Relaxed point defects in TaNBrCl (C2/m)

Each is one defect in a periodic cell, named by the atoms that it adds and removes. Nearby atoms may have rearranged, and its site needn't be the most stable one. Unless it was free, the lattice is the bulk crystal's, which may come from another functional.

Ta in place of one N atom (Br12Cl12N11Ta13, charge +7, atomic moments summing to 0.5 μB), loosely relaxed in r2SCAN+rVV10:
48
Lattice="2.6197 5.98 7.512 -2.6197 5.98 -7.512 -11.8719 0 -0.0734" pbc="T T T"
Ta -8.801 5.937 -7.387
Ta -12.567 5.982 -6.901
Br -3.01 5.997 -5.969
Cl -11.793 5.954 -4.812
Cl -5.673 4.149 -4.582
Cl -5.772 7.738 -4.639
Cl -8.518 5.989 -2.857
Cl -2.632 3.811 -2.802
Cl -2.661 8.155 -2.793
Br -11.364 4.049 -1.717
Br -11.381 7.898 -1.727
Br -5.336 1.764 -1.551
Br -5.365 5.995 -1.583
Br -5.355 10.116 -1.515
Ta -8.228 9.817 -0.98
Ta -8.154 2.162 -0.895
Ta -1.916 4.069 -0.69
Ta -7.901 5.998 -0.683
Ta -1.915 7.899 -0.69
N -2.215 5.982 -0.476
N -8.097 3.991 -0.395
N -8.107 8.008 -0.417
N -2.294 1.698 -0.324
N -2.283 10.248 -0.299
N -9.737 1.958 0.138
N -9.787 10.012 0.089
N -9.641 5.993 0.324
N -3.612 3.98 0.436
N -3.6 7.974 0.464
Ta -9.914 4.036 0.591
Ta -9.914 7.948 0.591
Ta -3.965 5.977 0.671
Ta -3.773 2.13 0.752
Ta -3.731 9.812 0.823
Br -0.512 3.899 1.578
Br -6.429 6.006 1.595
Br -0.499 8.039 1.583
Br -6.434 1.92 1.685
Br -6.344 10.088 1.796
Cl -9.276 3.866 2.738
Cl -9.247 8.14 2.725
Cl -3.306 5.958 2.833
Cl -6.119 3.875 4.372
Cl -6.038 8.066 4.449
Cl 0.034 5.956 4.525
Br -8.595 6.024 5.539
Ta 1.002 5.974 6.537
N -5.353 5.955 7.091

Ta in place of one Br atom (Br11Cl12N12Ta13, charge +2), loosely relaxed in r2SCAN+rVV10:
48
Lattice="2.6197 5.98 7.512 -2.6197 5.98 -7.512 -11.8719 0 -0.0734" pbc="T T T"
N -6.357 5.885 -7.374
Ta -12.065 5.978 -6.698
Ta -4.665 4.96 -6.111
Cl -5.321 7.272 -5.032
Cl -6.257 4.036 -4.569
Cl -11.671 5.98 -4.491
Cl -2.526 4.308 -2.91
Cl -2.621 8.007 -2.887
Cl -8.48 6.015 -2.849
Br -5.498 9.865 -1.834
Br -5.329 2.113 -1.728
Br -11.251 3.864 -1.682
Br -5.353 5.956 -1.623
Br -11.347 7.976 -1.596
N -2.223 1.993 -0.771
Ta -1.899 4.134 -0.692
Ta -2.059 8.12 -0.691
Ta -7.938 9.974 -0.749
Ta -7.799 2.011 -0.615
Ta -7.898 5.97 -0.647
N -2.021 10.15 -0.501
N -7.988 3.994 -0.31
N -2.044 6.073 -0.323
N -8.079 8.001 -0.34
Br -0.082 0.368 0.206
N -9.684 5.983 0.227
N -9.646 10.048 0.249
N -9.515 1.953 0.348
N -3.723 8.018 0.309
Ta -3.772 2.036 0.386
N -3.553 3.99 0.392
Ta -9.796 7.988 0.52
Ta -4.264 9.921 0.496
Ta -9.754 3.977 0.589
Ta -3.839 6.033 0.581
Br -0.44 3.839 1.53
Br -6.171 2.054 1.598
Br -6.39 6.011 1.563
Br -6.525 9.824 1.627
Br -0.697 8.587 1.729
Cl -9.211 4.045 2.801
Cl -3.356 6.004 2.813
Cl -9.372 7.926 2.767
Cl -0.336 5.887 4.106
Cl -6.08 4.111 4.629
Cl -5.886 7.878 4.736
Ta 0.288 6.038 6.264
N -5.209 5.967 7.283

Ta in place of one Br atom (Br11Cl12N12Ta13, charge +4), loosely relaxed in r2SCAN+rVV10:
48
Lattice="2.6197 5.98 7.512 -2.6197 5.98 -7.512 -11.8719 0 -0.0734" pbc="T T T"
Ta -12.488 5.979 -7.17
N -6.502 5.981 -6.824
Ta -4.353 5.978 -6.675
Cl -2.169 5.975 -5.256
Cl -5.321 4.334 -4.726
Cl -5.29 7.597 -4.721
Cl -8.34 5.979 -2.862
Cl -2.579 3.828 -2.712
Cl -2.572 8.16 -2.712
Br -11.315 3.982 -1.686
Br -11.317 7.976 -1.684
Br -5.187 1.871 -1.616
Br -5.198 10.102 -1.621
Br -5.257 5.979 -1.531
Ta -7.817 5.98 -0.655
Ta -7.898 2.002 -0.631
Ta -1.918 4.04 -0.552
Ta -7.905 9.953 -0.635
Ta -1.925 7.965 -0.549
N -2.345 1.695 -0.351
N -2.074 5.992 -0.359
N -7.947 3.983 -0.265
N -7.95 7.975 -0.263
N -2.325 10.262 -0.318
N -9.671 1.991 0.144
N -9.677 9.966 0.138
N -9.632 5.978 0.164
Ta -9.757 4.023 0.539
N -3.577 3.984 0.516
Ta -9.764 7.933 0.538
N -3.598 7.988 0.496
Ta -3.913 2.052 0.849
Ta -3.877 5.985 0.755
Ta -3.944 9.916 0.834
Br -0.433 3.781 1.591
Br -0.437 8.179 1.596
Br -6.36 2.037 1.678
Br -6.324 5.979 1.669
Br -6.38 9.919 1.693
Cl -9.188 3.962 2.74
Cl -9.201 7.991 2.741
Cl -3.171 6 2.907
Cl 0.315 5.956 4.101
Cl -5.747 3.962 4.658
Cl -5.743 7.991 4.662
Br -9.068 5.99 6.158
Ta -0.572 5.99 6.177
N -5.371 5.977 7.267

Ta in place of one Br atom (Br11Cl12N12Ta13, charge +6), loosely relaxed in r2SCAN+rVV10:
48
Lattice="2.6197 5.98 7.512 -2.6197 5.98 -7.512 -11.8719 0 -0.0734" pbc="T T T"
Ta -12.496 5.958 -7.362
Ta -3.877 4.673 -5.304
Cl -13.384 5.684 -5.155
Cl -4.476 6.85 -4.974
Cl -6.015 4.058 -4.494
Cl -2.887 4.14 -2.841
Cl -8.441 6.011 -2.824
Cl -2.479 8.377 -2.595
Br -5.425 2.104 -1.979
Br -11.43 4.105 -1.729
Br -5.322 9.884 -1.676
Br -5.337 6.219 -1.573
Br -11.314 7.994 -1.521
Ta -7.897 9.93 -0.758
Ta -7.997 2.065 -0.733
N -2.252 2.056 -0.559
Ta -1.939 4.094 -0.552
Ta -7.861 5.967 -0.636
Ta -1.862 7.957 -0.468
N -8.022 3.994 -0.259
N -2.129 6.094 -0.323
N -7.927 7.991 -0.209
N -3.904 0.069 0.045
N -9.754 2.004 0.084
Ta -4.186 2.118 0.109
N -9.674 9.947 0.068
N -9.649 6.004 0.228
N -3.736 4.069 0.319
N -3.61 8.188 0.422
N -1.874 10.42 0.451
Ta -9.842 4.032 0.555
Ta -9.671 7.976 0.613
Ta -4.165 10.077 0.566
Ta -3.975 6.088 0.666
Br -6.217 1.984 1.593
Br -0.587 3.934 1.612
Br -6.37 5.958 1.661
Br -6.367 10.099 1.698
Br -0.523 8.086 1.942
Cl -9.312 3.909 2.743
Cl -3.293 6.02 2.819
Cl -9.183 8.087 2.823
Cl -0.103 5.828 4.546
Cl -5.821 3.846 4.581
Cl -5.964 8.089 4.599
Br -8.823 5.936 5.696
Ta 0.46 6.153 6.679
N -5.426 5.992 7.084

Ta in place of one Br atom (Br11Cl12N12Ta13, charge +3, atomic moments summing to 0.7 μB), loosely relaxed in r2SCAN+rVV10:
48
Lattice="2.6197 5.98 7.512 -2.6197 5.98 -7.512 -11.8719 0 -0.0734" pbc="T T T"
N -6.364 5.891 -7.383
Ta -12.053 5.976 -6.683
Ta -4.648 4.964 -6.074
Cl -5.307 7.268 -5.042
Cl -6.264 3.971 -4.623
Cl -11.618 5.969 -4.488
Cl -2.501 4.325 -2.892
Cl -8.468 5.992 -2.852
Cl -2.615 7.989 -2.905
Br -5.497 9.905 -1.842
Br -5.325 2.104 -1.733
Br -11.258 3.863 -1.675
Br -5.35 5.943 -1.62
Br -11.35 7.973 -1.597
N -2.237 1.996 -0.753
Ta -7.958 9.98 -0.766
Ta -1.884 4.14 -0.685
Ta -2.038 8.104 -0.728
Ta -7.81 2.018 -0.618
Ta -7.898 5.974 -0.649
N -2.051 10.118 -0.47
N -7.996 3.993 -0.301
N -2.034 6.079 -0.276
N -8.084 8.002 -0.347
Br -0.093 0.363 0.223
N -9.681 5.982 0.234
N -3.762 8.021 0.205
N -9.65 10.051 0.247
N -9.517 1.948 0.351
Ta -3.804 2.056 0.386
N -3.588 4.007 0.354
Ta -9.791 7.987 0.531
Ta -4.28 9.906 0.472
Ta -9.755 3.98 0.601
Ta -3.85 6.04 0.604
Br -0.457 3.828 1.541
Br -6.169 2.047 1.606
Br -6.381 6.008 1.567
Br -6.523 9.815 1.603
Br -0.692 8.607 1.758
Cl -9.217 4.043 2.808
Cl -3.331 6.095 2.806
Cl -9.355 7.934 2.769
Cl -0.3 5.866 4.135
Cl -6.088 4.112 4.615
Cl -5.891 7.89 4.735
Ta 0.292 6.031 6.295
N -5.212 5.965 7.283

Ta in place of one Br atom (Br11Cl12N12Ta13, charge +5, atomic moments summing to 0.7 μB), loosely relaxed in r2SCAN+rVV10:
48
Lattice="2.6197 5.98 7.512 -2.6197 5.98 -7.512 -11.8719 0 -0.0734" pbc="T T T"
Ta -12.515 5.964 -7.388
N -6.532 6.075 -7.35
Ta -3.898 4.636 -5.303
Cl -13.385 5.696 -5.185
Cl -4.484 6.809 -4.946
Cl -6.04 4.002 -4.484
Cl -2.856 4.139 -2.846
Cl -8.423 6.021 -2.833
Cl -2.499 8.359 -2.601
Br -5.413 2.051 -1.984
Br -11.413 4.114 -1.727
Br -5.33 6.211 -1.57
Br -5.328 9.894 -1.619
Br -11.316 7.997 -1.538
Ta -7.877 9.95 -0.752
Ta -7.997 2.073 -0.724
Ta -7.861 5.982 -0.635
N -2.243 2.035 -0.542
Ta -1.962 4.069 -0.548
Ta -1.878 7.984 -0.465
N -8.027 4.009 -0.269
N -2.108 6.099 -0.311
N -7.932 8.001 -0.219
N -9.683 9.959 0.044
N -9.757 2.017 0.077
Ta -4.168 2.094 0.107
N -9.655 6.018 0.213
N -3.727 4.073 0.312
N -3.603 8.165 0.448
N -1.782 10.388 0.362
Ta -9.851 4.047 0.536
Ta -9.679 7.996 0.588
Ta -4.104 10.09 0.65
Ta -3.943 6.102 0.664
Br -6.255 2.037 1.577
Br -0.576 3.92 1.61
Br -6.371 5.97 1.648
Br -6.43 10.134 1.65
Br -0.522 8.061 1.949
Cl -9.322 3.931 2.733
Cl -3.294 5.988 2.831
Cl -9.194 8.104 2.802
Cl -5.786 3.863 4.574
Cl -0.141 5.78 4.571
Cl -5.953 8.108 4.598
Br -8.833 5.996 5.676
Ta 0.428 6.078 6.708
N -5.437 6.009 7.074
